Relaxed structures from a DFT study of a regular Si-O bond near the interface of SiO2 on the polar faces of 4H-SiC

They can include metastable forms and reference structures, such as a clean host or a free molecule. Learned potentials proposed many of the starting structures, and made any amorphous part.

A reaction's end (C91H10O63Si120), relaxed in r2SCAN:
284
Lattice="11.0972 0 0 -0.4268 11.089 0 -0.8096 0.6209 25.9901" pbc="T T T"
C 4.056 4.637 0.497
C 4.931 1.637 0.641
C 3.168 7.628 0.622
C 7.959 1.043 0.73
C 0.968 5.304 0.719
C 6.155 6.864 0.691
C 8.274 9.029 0.692
C 10.848 0.115 0.754
C 1.884 2.384 0.753
C 10.011 3.054 0.778
C 7.031 3.892 0.769
C 9.18 6.07 0.81
C 0.181 8.292 0.796
C 5.302 9.818 0.776
C 2.316 10.563 0.751
Si 3.625 2.9 1.225
Si 2.751 5.855 1.161
Si 6.594 2.177 1.34
Si 5.734 5.131 1.283
Si 7.85 7.324 1.343
Si 4.876 8.087 1.324
Si 1.894 8.821 1.335
Si 7.033 10.323 1.261
Si 1.457 0.663 1.37
Si 0.603 3.582 1.374
Si 8.736 4.32 1.382
Si -0.228 6.588 1.428
Si 9.981 9.502 1.366
Si 4.032 11.045 1.353
Si 9.632 1.367 1.486
C 2.75 5.845 3.12
C 6.595 2.153 3.23
C 3.62 2.9 3.157
C 5.728 5.113 3.188
C 7.875 7.321 3.228
C 4.879 8.073 3.211
C 1.905 8.807 3.226
C 7.035 10.313 3.186
C 4.036 11.037 3.235
C 1.469 0.67 3.254
C 9.602 1.39 3.324
C 0.619 3.611 3.256
C 8.736 4.358 3.257
C -0.221 6.574 3.283
C 10 9.523 3.252
Si 3.186 1.18 3.849
Si 5.31 3.388 3.836
Si 2.341 4.127 3.814
Si 7.438 5.596 3.848
Si 4.449 6.342 3.817
Si 1.498 7.073 3.845
Si 6.592 8.573 3.83
Si 6.172 0.43 3.854
Si 0.211 1.897 3.913
Si 8.299 2.634 3.884
Si 10.446 4.845 3.885
Si 9.582 7.806 3.881
Si 3.608 9.308 3.858
Si 0.619 10.028 3.873
Si 8.727 10.752 3.891
C 5.316 3.382 5.74
C 2.346 4.127 5.731
C 7.445 5.597 5.743
C 4.457 6.344 5.725
C 1.496 7.074 5.744
C 6.593 8.567 5.734
C 6.173 0.419 5.751
C 3.187 1.174 5.756
C 0.203 1.899 5.791
C 8.3 2.633 5.768
C 10.445 4.851 5.767
C 9.588 7.809 5.767
C 3.611 9.305 5.756
C 0.624 10.031 5.771
C 8.727 10.756 5.776
Si 1.485 0.67 6.399
Si 9.582 1.397 6.384
Si 6.59 2.139 6.375
Si 3.616 2.894 6.382
Si 0.643 3.63 6.379
Si 8.731 4.363 6.371
Si 5.733 5.112 6.359
Si 2.766 5.845 6.379
Si -0.213 6.58 6.369
Si 7.868 7.329 6.362
Si 4.888 8.068 6.368
Si 1.911 8.799 6.386
Si 10.014 9.533 6.396
Si 7.019 10.279 6.393
Si 4.041 11.027 6.386
C 5.733 5.113 8.246
C -0.207 6.584 8.249
C 7.868 7.335 8.241
C 1.484 0.673 8.291
C 9.582 1.395 8.26
C 6.588 2.13 8.262
C 3.619 2.889 8.286
C 0.649 3.631 8.26
C 8.736 4.36 8.252
C 2.765 5.844 8.28
C 4.893 8.066 8.267
C 1.913 8.798 8.279
C 10.016 9.538 8.284
C 7.021 10.283 8.289
C 4.041 11.023 8.288
Si 6.999 3.861 8.843
Si 9.168 6.116 8.833
Si 7.881 0.921 8.919
Si 4.889 1.656 8.939
Si 1.916 2.405 8.925
Si 10.045 3.11 8.855
Si 4.04 4.612 8.92
Si 1.06 5.35 8.914
Si 6.17 6.833 8.892
Si 3.195 7.568 8.918
Si 0.203 8.303 8.903
Si 8.302 9.049 8.908
Si 5.316 9.785 8.923
Si 2.336 10.524 8.913
Si -0.659 11.269 8.909
C 10.059 3.098 10.719
C 6.992 3.851 10.699
C 9.17 6.121 10.685
C 7.886 0.925 10.837
C 1.915 2.413 10.833
C 4.046 4.614 10.831
C 1.061 5.347 10.828
C 6.175 6.83 10.792
C 3.202 7.57 10.828
C 0.2 8.297 10.796
C 8.302 9.048 10.809
C 5.319 9.783 10.833
C 2.333 10.525 10.803
C -0.662 11.277 10.804
C 4.888 1.654 10.874
Si 8.741 4.357 11.118
Si 1.479 0.678 11.409
Si 5.778 5.095 11.403
Si -0.248 6.564 11.409
Si 7.889 7.3 11.401
Si 1.903 8.799 11.422
Si 10.022 9.546 11.405
Si 9.598 1.43 11.465
Si 6.615 2.167 11.459
Si 3.607 2.908 11.506
Si 0.612 3.626 11.464
Si 2.775 5.848 11.47
Si 4.911 8.056 11.475
Si 7.029 10.282 11.451
Si 4.027 10.998 11.468
C 8.747 4.338 12.843
C 1.484 0.677 13.267
C 5.827 5.08 13.284
C -0.275 6.536 13.312
C 7.909 7.273 13.298
C 1.885 8.796 13.298
C 10.026 9.561 13.274
C 6.631 2.178 13.411
C 0.574 3.63 13.417
C 2.797 5.864 13.38
C 4.933 8.046 13.424
C 7.03 10.285 13.359
C 4.026 10.979 13.39
C 9.598 1.455 13.451
C 3.589 2.928 13.475
Si 7.646 5.438 13.819
Si 6.174 0.435 13.922
Si 3.162 1.155 13.943
Si 8.374 2.884 13.913
Si 10.205 4.797 13.869
Si 1.43 7.074 13.918
Si 9.605 7.817 13.863
Si 0.627 10.045 13.895
Si 0.243 1.88 14.005
Si 5.355 3.421 13.988
Si 4.572 6.289 13.968
Si 6.673 8.521 13.991
Si 3.562 9.199 14.028
Si 8.751 10.78 13.957
Si 2.247 4.208 14.064
C 8.732 4.413 15.17
H 1.275 7.167 15.365
O 9.545 7.948 15.489
O 0.689 10.215 15.539
O 5.822 0.428 15.625
O 3.012 0.986 15.588
O 5.527 3.623 15.61
O 4.827 6.134 15.596
O 7 8.575 15.619
O 8.761 10.515 15.583
O 0.489 1.671 15.659
O 1.967 4.518 15.67
O 3.36 8.973 15.654
H 4.455 11.245 15.735
Si 1.564 0.538 16.235
Si 8.503 9.011 16.165
H 8.713 4.452 16.256
Si 5.177 4.869 16.589
H 10.429 1.776 17.13
Si 2.389 5.159 17.116
O 2.521 6.774 17.104
Si 3.148 8.281 17.138
O 7.511 1.56 17.169
Si 6.076 0.699 17.41
O 3.839 4.53 17.421
H 4.292 11.051 17.511
O 8.808 8.915 17.718
O 6.204 5.22 17.778
O 4.625 8.266 17.777
O 1.256 11.505 17.828
O 5.279 2.077 17.936
O 10.038 1.577 17.989
O 6.397 10.398 17.992
O 2.115 9.102 18.075
Si 8.542 2.084 18.295
O 1.47 4.62 18.335
O 8.569 3.722 18.454
O 8.946 6.413 18.619
Si 5.686 9.103 18.669
Si 8.432 7.922 18.935
Si 1.51 10.328 18.947
O 6.825 8.025 19.09
Si 4.574 2.44 19.325
O 2.962 2.611 19.284
Si 8.658 5.021 19.422
Si 5.828 5.2 19.405
Si 1.855 3.716 19.649
O 0.089 10.021 19.643
O 8.091 1.448 19.728
H 4.908 6.274 19.762
O 5.198 3.8 19.899
O 4.912 9.613 19.984
O 0.527 2.966 20.187
O 7.25 5.287 20.175
O 2.526 10.67 20.176
O 4.95 1.225 20.322
O 9.146 8.479 20.261
O 9.784 4.8 20.555
Si 4.076 10.804 20.662
Si -0.996 9.668 20.788
O 2.39 4.671 20.874
Si 8.633 1.138 21.213
O 9.189 10.932 21.223
Si -0.54 3.565 21.257
O 9.515 2.421 21.691
O 1.027 6.713 21.758
O -0.227 9.06 22.085
O 7.338 0.919 22.186
Si 1.605 5.25 22.17
O 4.505 10.682 22.224
O 0.355 4.222 22.47
Si 0.181 7.662 22.758
Si 5.618 11.527 23.058
O 9.951 6.821 23.205
O 2.491 5.494 23.511
O 5.227 1.578 23.834
O 8.822 4.471 24.097
O 1.133 7.926 24.052
O 4.108 3.707 24.221
O 9.766 2.045 24.311
O 5.059 5.997 24.299
O 3.931 8.193 24.264
O 6.672 8.249 24.273
O 2.385 10.123 24.331
O 8.707 10.383 24.326
O 6.158 10.658 24.3
O -0.003 11.248 24.327
O 2.621 1.591 24.363
Si 9.582 5.888 24.464
Si 3.659 5.179 24.593
Si 4.077 2.21 24.743
Si 5.314 7.517 24.81
Si 2.436 8.568 24.761
Si 7.313 9.675 24.825
Si 1.497 11.327 24.896
Si 9.629 11.636 24.876
Si 8.796 3.13 25.038
O 7.447 2.143 25.322
O -0.101 5.668 25.28
O 8.544 6.774 25.353
H 0.993 3.017 25.647
H 6.252 4.5 25.664
H -0.646 8.865 25.691
H 4.462 10.45 25.673

A reaction's end (C91H10O63Si120), relaxed in r2SCAN:
284
Lattice="11.0972 0 0 -0.4268 11.089 0 -0.8096 0.6209 25.9901" pbc="T T T"
C 4.059 4.634 0.499
C 4.929 1.633 0.639
C 3.168 7.623 0.621
C 7.958 1.039 0.728
C 0.97 5.299 0.721
C 6.155 6.862 0.693
C 8.272 9.027 0.69
C 2.315 10.558 0.75
C 10.848 0.11 0.754
C 1.884 2.38 0.751
C 10.011 3.049 0.777
C 7.031 3.888 0.77
C 9.181 6.065 0.806
C 0.18 8.287 0.794
C 5.302 9.814 0.773
Si 3.623 2.897 1.226
Si 2.752 5.852 1.164
Si 6.593 2.173 1.34
Si 5.736 5.128 1.287
Si 7.851 7.321 1.342
Si 4.875 8.084 1.325
Si 1.893 8.816 1.335
Si 7.031 10.32 1.262
Si 1.457 0.659 1.37
Si 0.603 3.577 1.375
Si 8.735 4.315 1.382
Si -0.227 6.583 1.427
Si 9.98 9.498 1.367
Si 4.031 11.041 1.353
Si 9.631 1.363 1.486
C 2.749 5.841 3.119
C 6.592 2.149 3.228
C 3.618 2.896 3.156
C 5.727 5.109 3.188
C 7.874 7.317 3.226
C 4.876 8.07 3.21
C 1.903 8.803 3.224
C 7.032 10.31 3.184
C 4.033 11.034 3.233
C 1.466 0.666 3.252
C 9.6 1.386 3.322
C 0.617 3.607 3.255
C 8.734 4.354 3.255
C -0.223 6.57 3.281
C 9.998 9.519 3.25
Si 3.183 1.176 3.849
Si 5.308 3.385 3.836
Si 2.339 4.123 3.815
Si 7.436 5.592 3.847
Si 4.447 6.339 3.817
Si 1.495 7.07 3.845
Si 6.589 8.569 3.83
Si 6.169 0.427 3.854
Si 0.208 1.893 3.913
Si 8.296 2.63 3.883
Si 10.443 4.842 3.885
Si 9.58 7.802 3.881
Si 3.604 9.305 3.858
Si 0.617 10.024 3.873
Si 8.724 10.749 3.891
C 6.168 0.415 5.748
C 5.311 3.379 5.738
C 2.342 4.123 5.729
C 7.44 5.594 5.74
C 4.452 6.341 5.723
C 1.492 7.071 5.742
C 6.588 8.563 5.731
C 3.183 1.171 5.754
C 0.199 1.895 5.789
C 8.295 2.63 5.765
C 10.441 4.847 5.764
C 9.583 7.805 5.765
C 3.606 9.302 5.754
C 0.62 10.027 5.769
C 8.722 10.753 5.773
Si 1.48 0.666 6.399
Si 9.577 1.394 6.382
Si 6.584 2.136 6.374
Si 3.611 2.891 6.383
Si 0.638 3.627 6.377
Si 8.726 4.359 6.369
Si 5.728 5.109 6.357
Si 2.761 5.842 6.378
Si -0.218 6.576 6.368
Si 7.863 7.325 6.36
Si 4.883 8.065 6.368
Si 1.906 8.796 6.386
Si 10.008 9.53 6.395
Si 7.013 10.276 6.392
Si 4.035 11.024 6.387
C 8.729 4.357 8.247
C 5.725 5.111 8.242
C -0.214 6.581 8.245
C 7.861 7.332 8.237
C 1.478 0.669 8.29
C 9.575 1.391 8.256
C 6.58 2.127 8.259
C 3.613 2.885 8.284
C 0.643 3.628 8.257
C 2.758 5.841 8.278
C 4.885 8.064 8.265
C 1.906 8.796 8.278
C 10.009 9.535 8.28
C 7.012 10.279 8.285
C 4.034 11.02 8.285
Si 6.991 3.858 8.839
Si 9.161 6.114 8.829
Si 7.872 0.917 8.916
Si 4.881 1.651 8.94
Si 1.909 2.401 8.924
Si 10.038 3.107 8.851
Si 4.032 4.608 8.918
Si 1.052 5.346 8.912
Si 6.163 6.831 8.89
Si 3.188 7.565 8.918
Si 0.196 8.3 8.901
Si 8.294 9.046 8.905
Si 5.307 9.783 8.925
Si 2.331 10.522 8.917
Si -0.665 11.266 8.907
C 10.049 3.096 10.713
C 6.983 3.849 10.691
C 9.16 6.12 10.679
C 7.876 0.922 10.827
C 1.906 2.41 10.832
C 4.037 4.609 10.827
C 1.051 5.343 10.824
C 6.165 6.83 10.789
C 3.192 7.566 10.826
C 0.19 8.295 10.791
C 8.292 9.046 10.802
C 5.307 9.783 10.833
C 2.326 10.523 10.808
C -0.67 11.275 10.8
C 4.879 1.648 10.872
Si 8.73 4.355 11.109
Si 1.47 0.676 11.413
Si 5.77 5.093 11.397
Si -0.26 6.561 11.403
Si 7.88 7.3 11.397
Si 1.893 8.797 11.421
Si 10.011 9.543 11.4
Si 7.017 10.28 11.45
Si 9.585 1.427 11.454
Si 6.605 2.163 11.455
Si 3.6 2.901 11.503
Si 0.602 3.622 11.461
Si 2.764 5.843 11.465
Si 4.901 8.058 11.474
Si 4.02 10.996 11.491
C 8.737 4.34 12.834
C 1.473 0.678 13.27
C 5.815 5.08 13.278
C -0.287 6.534 13.306
C 7.898 7.273 13.297
C 1.871 8.791 13.294
C 10.013 9.559 13.269
C 7.017 10.283 13.343
C 9.581 1.454 13.431
C 6.619 2.176 13.387
C 0.564 3.625 13.417
C 2.783 5.857 13.376
C 4.919 8.05 13.422
C 4.016 10.976 13.424
C 3.584 2.92 13.466
Si 7.635 5.438 13.81
Si 8.354 2.88 13.892
Si 10.193 4.793 13.862
Si 4.556 6.293 13.947
Si 1.417 7.069 13.91
Si 9.595 7.816 13.858
Si 0.616 10.043 13.886
Si 8.729 10.782 13.935
Si 6.168 0.434 13.985
Si 3.157 1.151 13.969
Si 0.219 1.873 13.998
Si 5.351 3.412 13.969
Si 6.662 8.53 13.982
Si 3.546 9.2 14.039
Si 2.247 4.189 14.051
C 8.718 4.408 15.159
H 1.251 7.138 15.358
O 9.542 7.953 15.489
O 0.675 10.208 15.532
O 6.062 0.475 15.607
O 2.934 1.057 15.602
O 5.53 3.618 15.599
O 4.804 6.145 15.579
O 6.996 8.579 15.617
O 3.284 8.878 15.645
O 8.745 10.533 15.568
O 0.41 1.653 15.662
O 1.999 4.454 15.672
Si 8.5 9.024 16.142
Si 1.514 0.542 16.226
H 8.698 4.447 16.245
Si 5.194 4.889 16.545
H 3.678 10.617 16.884
H 10.486 1.795 17.149
Si 2.407 5.094 17.112
O 2.469 6.706 17.111
Si 3.05 8.22 17.132
Si 6.318 0.822 17.156
O 7.623 1.769 17.24
O 3.887 4.527 17.426
H 3.642 10.806 17.593
O 6.276 5.244 17.689
O 8.792 8.995 17.707
O 5.09 1.697 17.774
O 4.524 8.238 17.788
O 1.211 11.469 17.824
O 6.128 10.472 17.893
O 10.135 1.619 18.034
O 1.99 9.012 18.08
O 1.499 4.551 18.336
Si 8.682 2.189 18.387
O 8.726 3.814 18.52
Si 5.597 9.11 18.615
O 8.987 6.518 18.69
Si 8.404 8.016 18.93
Si 1.454 10.285 18.936
O 6.788 8.079 18.983
Si 4.605 2.3 19.197
O 3.015 2.599 19.287
Si 5.897 5.112 19.303
Si 8.73 5.118 19.483
O 5.439 3.597 19.614
Si 1.894 3.691 19.669
H 4.878 6.071 19.719
O 0.047 10.03 19.673
O 8.169 1.487 19.759
O 4.9 9.572 19.985
O 7.266 5.307 20.149
O 2.524 10.635 20.127
O 0.547 2.985 20.23
O 4.977 1.163 20.272
O 9.015 8.618 20.287
O 9.838 4.891 20.632
Si 4.066 10.767 20.654
Si 10.068 9.712 20.834
O 2.437 4.663 20.88
Si 8.657 1.197 21.271
Si -0.507 3.617 21.301
O 9.24 11.015 21.32
O 9.507 2.508 21.726
O 1.052 6.718 21.75
O -0.255 9.038 22.088
O 7.332 0.956 22.191
Si 1.654 5.267 22.174
O 4.503 10.684 22.215
O 0.413 4.239 22.506
Si 0.186 7.647 22.757
Si 5.614 11.533 23.055
O 9.962 6.796 23.197
O 2.535 5.535 23.506
O 5.218 1.576 23.832
O 1.133 7.924 24.048
O 8.831 4.461 24.094
O 4.092 3.703 24.215
O 9.766 2.033 24.309
O 5.084 5.987 24.309
O 3.933 8.177 24.263
O 6.675 8.247 24.273
O 2.389 10.116 24.329
O 8.707 10.377 24.325
O 6.16 10.654 24.284
O -0.002 11.235 24.326
O 2.617 1.583 24.36
Si 9.589 5.877 24.466
Si 3.677 5.181 24.603
Si 4.068 2.207 24.746
Si 5.32 7.512 24.815
Si 2.439 8.56 24.761
Si 7.312 9.673 24.825
Si 1.497 11.317 24.897
Si 9.632 11.626 24.879
Si 8.798 3.122 25.039
O 7.446 2.139 25.319
O -0.094 5.664 25.28
O 8.548 6.765 25.348
H 0.993 3.013 25.646
H 6.253 4.497 25.665
H -0.648 8.861 25.689
H 4.461 10.446 25.671

A reaction's end (C91H10O63Si120), relaxed in r2SCAN:
284
Lattice="11.0972 0 0 -0.4268 11.089 0 -0.8096 0.6209 25.9901" pbc="T T T"
C 4.056 4.647 0.499
C 4.928 1.645 0.647
C 3.163 7.634 0.619
C 7.955 1.053 0.735
C 0.966 5.311 0.722
C 6.154 6.875 0.695
C 8.276 9.036 0.707
C 10.846 0.121 0.765
C 1.88 2.393 0.754
C 10.007 3.064 0.786
C 7.027 3.901 0.774
C 9.18 6.079 0.803
C 0.179 8.301 0.797
C 5.295 9.827 0.78
C 2.313 10.572 0.752
Si 3.62 2.91 1.227
Si 2.748 5.863 1.163
Si 6.59 2.187 1.346
Si 5.732 5.142 1.288
Si 7.85 7.331 1.348
Si 4.87 8.096 1.325
Si 1.891 8.83 1.335
Si 7.027 10.332 1.263
Si 1.454 0.672 1.375
Si 0.599 3.59 1.378
Si 8.732 4.33 1.383
Si -0.23 6.596 1.427
Si 9.98 9.51 1.377
Si 4.027 11.054 1.359
Si 9.627 1.376 1.492
C 2.743 5.856 3.12
C 6.587 2.165 3.233
C 3.612 2.912 3.158
C 5.721 5.125 3.19
C 7.869 7.331 3.231
C 4.87 8.085 3.211
C 1.898 8.819 3.226
C 7.027 10.325 3.187
C 4.027 11.049 3.238
C 1.462 0.681 3.256
C 9.595 1.401 3.328
C 0.612 3.622 3.258
C 8.728 4.371 3.258
C -0.229 6.585 3.282
C 9.994 9.534 3.258
Si 5.302 3.401 3.837
Si 2.333 4.139 3.816
Si 4.44 6.355 3.817
Si 1.489 7.086 3.845
Si 6.584 8.584 3.83
Si 6.164 0.442 3.856
Si 3.177 1.192 3.852
Si 0.203 1.909 3.916
Si 8.291 2.647 3.885
Si 10.438 4.858 3.886
Si 7.431 5.608 3.85
Si 9.575 7.817 3.885
Si 3.599 9.32 3.859
Si 0.612 10.04 3.877
Si 8.719 10.764 3.894
C 5.303 3.396 5.739
C 2.333 4.141 5.73
C 7.434 5.612 5.743
C 4.444 6.359 5.723
C 1.484 7.089 5.743
C 6.581 8.581 5.732
C 6.161 0.432 5.75
C 3.174 1.189 5.756
C 0.192 1.913 5.792
C 8.289 2.648 5.767
C 10.435 4.866 5.766
C 9.576 7.823 5.769
C 3.597 9.319 5.755
C 0.612 10.045 5.773
C 8.715 10.77 5.777
Si 1.471 0.685 6.401
Si 9.57 1.412 6.384
Si 6.577 2.154 6.373
Si 3.603 2.91 6.381
Si 0.63 3.645 6.38
Si 8.721 4.378 6.369
Si 5.719 5.128 6.355
Si 2.752 5.86 6.378
Si -0.224 6.595 6.371
Si 7.856 7.344 6.362
Si 4.874 8.083 6.367
Si 1.897 8.813 6.387
Si 10.001 9.547 6.4
Si 7.006 10.293 6.392
Si 4.027 11.042 6.386
C 8.725 4.378 8.246
C 5.715 5.133 8.237
C -0.221 6.602 8.249
C 7.853 7.354 8.24
C 1.466 0.69 8.293
C 9.567 1.41 8.259
C 6.572 2.147 8.257
C 3.601 2.906 8.281
C 0.633 3.648 8.261
C 2.747 5.861 8.278
C 4.874 8.084 8.264
C 1.894 8.815 8.279
C 9.999 9.554 8.288
C 7.003 10.299 8.285
C 4.022 11.039 8.284
Si 6.984 3.884 8.828
Si 9.154 6.136 8.829
Si 7.865 0.936 8.915
Si 4.87 1.673 8.932
Si 1.898 2.421 8.926
Si 10.029 3.125 8.856
Si 4.023 4.63 8.915
Si 1.042 5.366 8.915
Si 6.153 6.853 8.886
Si 3.176 7.586 8.916
Si 0.185 8.321 8.909
Si 8.283 9.07 8.912
Si 5.299 9.804 8.92
Si 2.316 10.541 8.913
Si -0.677 11.285 8.914
C 10.04 3.112 10.722
C 6.977 3.884 10.673
C 9.154 6.145 10.677
C 7.867 0.944 10.827
C 1.895 2.429 10.835
C 4.026 4.633 10.823
C 1.04 5.363 10.829
C 6.154 6.855 10.781
C 3.177 7.589 10.824
C 0.178 8.318 10.806
C 8.276 9.075 10.816
C 5.296 9.806 10.827
C 2.306 10.543 10.801
C -0.685 11.293 10.81
C 4.867 1.673 10.857
Si 8.723 4.38 11.105
Si 1.453 0.695 11.412
Si 6.599 2.202 11.419
Si 5.76 5.12 11.386
Si -0.268 6.582 11.413
Si 7.871 7.322 11.391
Si 1.883 8.819 11.431
Si 9.995 9.565 11.42
Si 9.572 1.442 11.471
Si 3.59 2.925 11.497
Si 0.592 3.641 11.47
Si 2.753 5.865 11.465
Si 4.886 8.08 11.462
Si 6.997 10.312 11.465
Si 4.001 11.016 11.461
C 8.734 4.367 12.829
C 1.447 0.694 13.273
C 6.619 2.233 13.314
C 5.802 5.112 13.263
C -0.293 6.554 13.319
C 7.89 7.296 13.28
C 1.864 8.815 13.314
C 9.992 9.578 13.298
C 0.553 3.644 13.431
C 2.773 5.88 13.374
C 4.899 8.072 13.399
C 6.975 10.324 13.387
C 3.981 10.996 13.371
C 9.565 1.464 13.474
C 3.572 2.943 13.466
Si 7.622 5.463 13.8
Si 6.099 0.53 13.911
Si 3.128 1.17 13.927
Si 8.34 2.908 13.881
Si 10.181 4.815 13.869
Si 4.547 6.32 13.937
Si 1.412 7.09 13.924
Si 9.581 7.828 13.873
Si 0.6 10.06 13.904
Si 0.211 1.894 14.02
Si 5.349 3.441 13.955
Si 6.634 8.535 13.961
Si 3.548 9.227 14.044
Si 8.699 10.785 13.993
Si 2.236 4.22 14.063
C 8.692 4.432 15.154
H 1.274 7.163 15.377
O 5.742 0.986 15.473
O 9.521 7.926 15.51
O 2.982 1.021 15.583
O 5.54 3.676 15.575
O 4.806 6.199 15.568
O 6.953 8.48 15.583
O 0.677 10.224 15.551
O 8.686 10.459 15.621
H 4.803 0.923 15.738
O 0.461 1.674 15.68
O 1.991 4.519 15.681
O 3.374 8.953 15.676
Si 1.549 0.547 16.245
H 8.664 4.467 16.24
Si 8.422 8.933 16.168
Si 5.208 4.937 16.524
H 5.846 10.269 16.514
Si 2.434 5.144 17.126
O 2.533 6.764 17.148
H 10.455 1.712 17.183
Si 3.169 8.271 17.163
O 7.485 1.438 17.368
O 3.905 4.545 17.395
Si 5.899 11.382 17.445
O 6.281 5.266 17.681
O 8.544 8.808 17.747
O 4.897 1.056 17.845
O 4.636 8.278 17.846
O 1.258 11.5 17.841
O 10.053 1.431 18.015
O 2.147 9.118 18.094
Si 8.603 2.017 18.382
O 8.681 3.655 18.384
O 1.559 4.55 18.355
O 8.895 6.344 18.707
O 6.234 10.37 18.725
Si 8.314 7.829 19.016
Si 5.559 8.925 19.017
Si 1.478 10.311 18.963
Si 4.597 1.993 19.144
O 3.074 2.536 19.249
O 5.598 3.238 19.224
Si 5.903 4.825 19.241
O 6.722 7.842 19.347
Si 8.694 4.901 19.431
O 0.031 9.973 19.59
Si 1.962 3.631 19.652
O 8.173 1.485 19.841
H 4.812 5.616 19.802
O 7.239 4.99 20.141
O 0.626 2.888 20.195
O 2.43 10.657 20.249
O 9.105 8.443 20.269
O 4.58 9.236 20.262
O 4.947 1.022 20.385
O 9.824 4.673 20.555
Si 10.092 9.609 20.779
Si 3.978 10.642 20.804
O 2.487 4.585 20.887
Si 8.686 1.093 21.305
Si -0.451 3.475 21.271
O 9.198 10.86 21.276
O 1.063 6.645 21.727
O 9.641 2.328 21.771
O -0.182 8.992 22.034
O 7.363 0.89 22.243
Si 1.672 5.199 22.157
O 4.493 10.63 22.345
O 0.434 4.164 22.465
Si 0.221 7.602 22.728
Si 5.625 11.52 23.106
O 9.979 6.781 23.182
O 2.53 5.492 23.501
O 5.239 1.598 23.84
O 1.162 7.888 24.022
O 8.822 4.473 24.1
O 4.124 3.712 24.234
O 9.763 2.051 24.339
O 5.077 6.006 24.307
O 3.936 8.199 24.269
O 6.676 8.266 24.275
O 2.359 10.114 24.326
O 8.713 10.387 24.337
O -0.005 11.264 24.329
O 2.634 1.587 24.36
O 6.166 10.682 24.367
Si 9.589 5.886 24.463
Si 3.679 5.186 24.603
Si 4.082 2.215 24.753
Si 5.32 7.529 24.816
Si 2.435 8.561 24.757
Si 7.323 9.681 24.848
Si 1.495 11.331 24.899
Si 9.63 11.642 24.892
Si 8.789 3.139 25.051
O 7.436 2.161 25.329
O -0.097 5.67 25.282
O 8.555 6.785 25.344
H 0.987 3.025 25.648
H 6.247 4.508 25.669
H -0.654 8.877 25.691
H 4.45 10.458 25.678
